Relaxed surfaces of PtTaW (P4/nmm)

Miller indices refer to the conventional cell with roughly a = 3.2 Å, c = 18.3 Å. A slab's termination, or an adsorbate's site, needn't be the most stable one. Unless it was free, the lattice is the bulk crystal's, which may come from another functional.

A (001) slab (4 Pt, 4 Ta and 4 W atoms), relaxed in r2SCAN:
12
Lattice="3.2453 0 0 0 3.2453 0 0 0 32.0583" pbc="T T F"
Pt 2.434 2.434 7.402
Ta 0.811 0.811 8.709
Pt 2.434 2.434 10.662
Ta 0.811 0.811 12.065
W 2.434 2.434 13.715
W 0.811 0.811 15.224
W 2.434 2.434 16.835
W 0.811 0.811 18.344
Ta 2.434 2.434 19.994
Pt 0.811 0.811 21.396
Ta 2.434 2.434 23.349
Pt 0.811 0.811 24.657

A (001) slab with H2O added as an adsorbate (2 H, 1 O, 16 Pt, 16 Ta and 16 W atoms), relaxed in r2SCAN with the first 24 atoms held:
51
Lattice="6.4907 0 0 0 6.4907 0 0 0 32.0583" pbc="T T F"
Pt 2.434 2.434 6.152
Pt 5.679 2.434 6.152
Pt 2.434 5.679 6.152
Pt 5.679 5.679 6.152
Ta 0.811 0.811 7.459
Ta 4.057 0.811 7.459
Ta 0.811 4.057 7.459
Ta 4.057 4.057 7.459
Pt 2.434 2.434 9.412
Pt 5.679 2.434 9.412
Pt 2.434 5.679 9.412
Pt 5.679 5.679 9.412
Ta 0.811 0.811 10.815
Ta 4.057 0.811 10.815
Ta 0.811 4.057 10.815
Ta 4.057 4.057 10.815
W 2.434 2.434 12.465
W 5.679 2.434 12.465
W 2.434 5.679 12.465
W 5.679 5.679 12.465
W 0.811 0.811 13.974
W 4.057 0.811 13.974
W 0.811 4.057 13.974
W 4.057 4.057 13.974
W 2.436 2.434 15.602
W 5.677 2.434 15.573
W 2.434 5.679 15.597
W 5.682 5.679 15.569
W 0.828 0.825 17.094
W 4.047 0.796 17.089
W 0.828 4.043 17.094
W 4.047 4.072 17.089
Ta 5.795 5.679 18.636
Ta 5.59 2.434 18.655
Ta 2.476 2.434 18.832
Ta 2.39 5.679 18.805
Pt 4.203 0.624 20.171
Pt 0.591 0.982 20.226
Pt 0.591 3.886 20.226
Pt 4.203 4.244 20.171
Ta 2.648 2.434 21.818
Ta 2.61 5.679 21.965
Ta 5.779 5.679 22.128
Ta 5.762 2.434 22.168
Pt 1.063 0.86 23.26
Pt 1.063 4.008 23.26
Pt 4.092 0.768 23.448
Pt 4.092 4.1 23.448
H 2.679 1.68 25.774
H 2.679 3.188 25.774
O 3.261 2.434 25.939

A (001) slab (16 Pt, 16 Ta and 16 W atoms), relaxed in r2SCAN with the first 24 atoms held:
48
Lattice="6.4907 0 0 0 6.4907 0 0 0 32.0583" pbc="T T F"
Pt 2.434 2.434 6.152
Pt 5.679 2.434 6.152
Pt 2.434 5.679 6.152
Pt 5.679 5.679 6.152
Ta 0.811 0.811 7.459
Ta 4.057 0.811 7.459
Ta 0.811 4.057 7.459
Ta 4.057 4.057 7.459
Pt 2.434 2.434 9.412
Pt 5.679 2.434 9.412
Pt 2.434 5.679 9.412
Pt 5.679 5.679 9.412
Ta 0.811 0.811 10.815
Ta 4.057 0.811 10.815
Ta 0.811 4.057 10.815
Ta 4.057 4.057 10.815
W 2.434 2.434 12.465
W 5.679 2.434 12.465
W 2.434 5.679 12.465
W 5.679 5.679 12.465
W 0.811 0.811 13.974
W 4.057 0.811 13.974
W 0.811 4.057 13.974
W 4.057 4.057 13.974
W 2.437 2.434 15.604
W 5.679 2.434 15.571
W 2.435 5.679 15.599
W 5.683 5.679 15.567
W 0.83 0.825 17.091
W 4.047 0.796 17.09
W 0.83 4.043 17.091
W 4.047 4.072 17.09
Ta 5.585 2.434 18.644
Ta 5.789 5.679 18.626
Ta 2.481 2.434 18.844
Ta 2.394 5.679 18.825
Pt 4.238 0.623 20.193
Pt 0.601 0.979 20.203
Pt 0.601 3.889 20.203
Pt 4.238 4.245 20.193
Ta 2.56 2.434 21.83
Ta 2.526 5.679 21.921
Ta 5.761 5.679 22.121
Ta 5.76 2.434 22.152
Pt 1.014 0.845 23.315
Pt 1.014 4.023 23.315
Pt 4.044 0.791 23.371
Pt 4.044 4.077 23.371

A (001) slab with NH3 added as an adsorbate (3 H, 1 N, 16 Pt, 16 Ta and 16 W atoms), relaxed in r2SCAN with the first 24 atoms held:
52
Lattice="6.4907 0 0 0 6.4907 0 0 0 32.0583" pbc="T T F"
Pt 2.434 2.434 6.152
Pt 5.679 2.434 6.152
Pt 2.434 5.679 6.152
Pt 5.679 5.679 6.152
Ta 0.811 0.811 7.459
Ta 4.057 0.811 7.459
Ta 0.811 4.057 7.459
Ta 4.057 4.057 7.459
Pt 2.434 2.434 9.412
Pt 5.679 2.434 9.412
Pt 2.434 5.679 9.412
Pt 5.679 5.679 9.412
Ta 0.811 0.811 10.815
Ta 4.057 0.811 10.815
Ta 0.811 4.057 10.815
Ta 4.057 4.057 10.815
W 2.434 2.434 12.465
W 5.679 2.434 12.465
W 2.434 5.679 12.465
W 5.679 5.679 12.465
W 0.811 0.811 13.974
W 4.057 0.811 13.974
W 0.811 4.057 13.974
W 4.057 4.057 13.974
W 5.677 2.436 15.548
W 2.432 2.434 15.589
W 2.437 5.676 15.609
W 5.679 5.681 15.589
W 0.83 0.792 17.105
W 4.042 0.798 17.091
W 0.825 4.071 17.091
W 4.044 4.07 17.095
Ta 5.698 2.415 18.512
Ta 2.401 2.427 18.753
Ta 5.686 5.712 18.753
Ta 2.445 5.668 18.904
Pt 4.242 1.066 20.226
Pt 0.556 3.872 20.225
Pt 4.231 3.882 20.193
Pt 0.571 1.052 20.476
Ta 2.35 5.764 21.645
Ta 2.392 2.621 21.893
Ta 5.494 5.722 21.893
Ta 5.529 2.585 22.291
Pt 0.783 0.84 23.226
Pt 3.828 0.816 23.229
Pt 0.808 4.286 23.229
Pt 3.827 4.286 23.388
N 0.902 0.723 25.383
H 1.59 0.009 25.602
H 0.003 0.46 25.771
H 1.201 1.613 25.766

A (001) slab with NH3 added as an adsorbate (3 H, 1 N, 16 Pt, 16 Ta and 16 W atoms), relaxed in r2SCAN with the first 24 atoms held:
52
Lattice="6.4907 0 0 0 6.4907 0 0 0 32.0583" pbc="T T F"
Pt 2.434 2.434 6.152
Pt 5.679 2.434 6.152
Pt 2.434 5.679 6.152
Pt 5.679 5.679 6.152
Ta 0.811 0.811 7.459
Ta 4.057 0.811 7.459
Ta 0.811 4.057 7.459
Ta 4.057 4.057 7.459
Pt 2.434 2.434 9.412
Pt 5.679 2.434 9.412
Pt 2.434 5.679 9.412
Pt 5.679 5.679 9.412
Ta 0.811 0.811 10.815
Ta 4.057 0.811 10.815
Ta 0.811 4.057 10.815
Ta 4.057 4.057 10.815
W 2.434 2.434 12.465
W 5.679 2.434 12.465
W 2.434 5.679 12.465
W 5.679 5.679 12.465
W 0.811 0.811 13.974
W 4.057 0.811 13.974
W 0.811 4.057 13.974
W 4.057 4.057 13.974
W 2.432 2.434 15.573
W 5.681 2.434 15.6
W 2.436 5.679 15.57
W 5.68 5.679 15.596
W 0.802 0.796 17.089
W 4.074 0.825 17.095
W 4.074 4.043 17.095
W 0.802 4.072 17.089
Ta 2.553 5.679 18.644
Ta 2.352 2.434 18.654
Ta 5.723 2.434 18.828
Ta 5.632 5.679 18.803
Pt 0.948 0.631 20.16
Pt 3.841 0.991 20.233
Pt 3.841 3.877 20.233
Pt 0.948 4.237 20.16
Ta 5.868 2.434 21.852
Ta 5.879 5.679 21.986
Ta 2.532 5.679 22.125
Ta 2.523 2.434 22.171
Pt 4.296 0.854 23.268
Pt 4.296 4.014 23.268
Pt 0.83 0.78 23.448
Pt 0.83 4.088 23.448
N 1.533 2.434 25.7
H 2.548 2.434 25.695
H 1.207 1.612 26.196
H 1.207 3.256 26.196

A (001) slab (16 Pt, 16 Ta and 16 W atoms), relaxed in r2SCAN with the first 24 atoms held:
48
Lattice="6.4907 0 0 0 6.4907 0 0 0 32.0583" pbc="T T F"
Pt 2.434 2.434 6.152
Pt 5.679 2.434 6.152
Pt 2.434 5.679 6.152
Pt 5.679 5.679 6.152
Ta 0.811 0.811 7.459
Ta 4.057 0.811 7.459
Ta 0.811 4.057 7.459
Ta 4.057 4.057 7.459
Pt 2.434 2.434 9.412
Pt 5.679 2.434 9.412
Pt 2.434 5.679 9.412
Pt 5.679 5.679 9.412
Ta 0.811 0.811 10.815
Ta 4.057 0.811 10.815
Ta 0.811 4.057 10.815
Ta 4.057 4.057 10.815
W 2.434 2.434 12.465
W 5.679 2.434 12.465
W 2.434 5.679 12.465
W 5.679 5.679 12.465
W 0.811 0.811 13.974
W 4.057 0.811 13.974
W 0.811 4.057 13.974
W 4.057 4.057 13.974
W 5.68 2.434 15.543
W 2.435 2.433 15.589
W 2.435 5.679 15.613
W 5.68 5.679 15.589
W 0.828 0.795 17.093
W 4.043 0.795 17.093
W 0.828 4.071 17.093
W 4.043 4.071 17.093
Ta 5.682 2.431 18.5
Ta 2.436 2.432 18.764
Ta 5.681 5.677 18.764
Ta 2.436 5.677 18.938
Pt 0.597 1.026 20.244
Pt 4.276 1.025 20.243
Pt 0.597 3.837 20.243
Pt 4.277 3.836 20.244
Ta 2.44 5.674 21.693
Ta 2.439 2.428 21.941
Ta 5.686 5.675 21.941
Ta 5.685 2.429 22.293
Pt 0.932 0.691 23.307
Pt 3.948 0.692 23.306
Pt 0.932 4.166 23.306
Pt 3.946 4.167 23.304

A (001) slab with H2O added as an adsorbate (2 H, 1 O, 16 Pt, 16 Ta and 16 W atoms), relaxed in r2SCAN with the first 24 atoms held:
51
Lattice="6.4907 0 0 0 6.4907 0 0 0 32.0583" pbc="T T F"
Pt 2.434 2.434 6.152
Pt 5.679 2.434 6.152
Pt 2.434 5.679 6.152
Pt 5.679 5.679 6.152
Ta 0.811 0.811 7.459
Ta 4.057 0.811 7.459
Ta 0.811 4.057 7.459
Ta 4.057 4.057 7.459
Pt 2.434 2.434 9.412
Pt 5.679 2.434 9.412
Pt 2.434 5.679 9.412
Pt 5.679 5.679 9.412
Ta 0.811 0.811 10.815
Ta 4.057 0.811 10.815
Ta 0.811 4.057 10.815
Ta 4.057 4.057 10.815
W 2.434 2.434 12.465
W 5.679 2.434 12.465
W 2.434 5.679 12.465
W 5.679 5.679 12.465
W 0.811 0.811 13.974
W 4.057 0.811 13.974
W 0.811 4.057 13.974
W 4.057 4.057 13.974
W 5.681 2.436 15.547
W 2.435 2.434 15.589
W 2.431 5.676 15.609
W 5.679 5.68 15.589
W 0.826 0.798 17.092
W 4.037 0.792 17.1
W 0.824 4.07 17.095
W 4.043 4.071 17.092
Ta 5.659 2.413 18.51
Ta 2.467 2.426 18.757
Ta 5.671 5.713 18.757
Ta 2.423 5.669 18.906
Pt 0.628 1.069 20.234
Pt 0.636 3.883 20.192
Pt 4.313 3.874 20.232
Pt 4.315 1.07 20.464
Ta 2.521 5.767 21.639
Ta 2.469 2.618 21.899
Ta 5.86 5.715 21.899
Ta 5.819 2.575 22.306
Pt 1.047 0.813 23.243
Pt 4.069 0.826 23.238
Pt 4.056 4.295 23.244
Pt 1.05 4.297 23.384
O 3.688 0.457 25.492
H 2.724 0.586 25.5
H 3.798 5.981 25.504

A (001) slab with H2O added as an adsorbate (2 H, 1 O, 16 Pt, 16 Ta and 16 W atoms), relaxed in r2SCAN with the first 24 atoms held:
51
Lattice="6.4907 0 0 0 6.4907 0 0 0 32.0583" pbc="T T F"
Pt 2.434 2.434 6.152
Pt 5.679 2.434 6.152
Pt 2.434 5.679 6.152
Pt 5.679 5.679 6.152
Ta 0.811 0.811 7.459
Ta 4.057 0.811 7.459
Ta 0.811 4.057 7.459
Ta 4.057 4.057 7.459
Pt 2.434 2.434 9.412
Pt 5.679 2.434 9.412
Pt 2.434 5.679 9.412
Pt 5.679 5.679 9.412
Ta 0.811 0.811 10.815
Ta 4.057 0.811 10.815
Ta 0.811 4.057 10.815
Ta 4.057 4.057 10.815
W 2.434 2.434 12.465
W 5.679 2.434 12.465
W 2.434 5.679 12.465
W 5.679 5.679 12.465
W 0.811 0.811 13.974
W 4.057 0.811 13.974
W 0.811 4.057 13.974
W 4.057 4.057 13.974
W 5.681 2.434 15.543
W 2.436 2.434 15.589
W 2.434 5.68 15.613
W 5.681 5.679 15.589
W 0.83 0.794 17.092
W 4.044 0.796 17.092
W 0.828 4.071 17.093
W 4.042 4.073 17.095
Ta 5.682 2.434 18.5
Ta 2.441 2.437 18.764
Ta 5.677 5.676 18.763
Ta 2.432 5.683 18.939
Pt 0.584 1.035 20.233
Pt 4.259 1.019 20.233
Pt 0.611 3.85 20.228
Pt 4.287 3.831 20.262
Ta 2.475 5.662 21.706
Ta 2.465 2.384 21.945
Ta 5.76 5.664 21.939
Ta 5.729 2.403 22.284
Pt 4.031 0.668 23.3
Pt 0.968 4.112 23.306
Pt 3.999 4.142 23.264
Pt 1.021 0.641 23.374
H 5.76 1.071 25.643
O 0.215 1.267 25.692
H 0.266 2.232 25.714
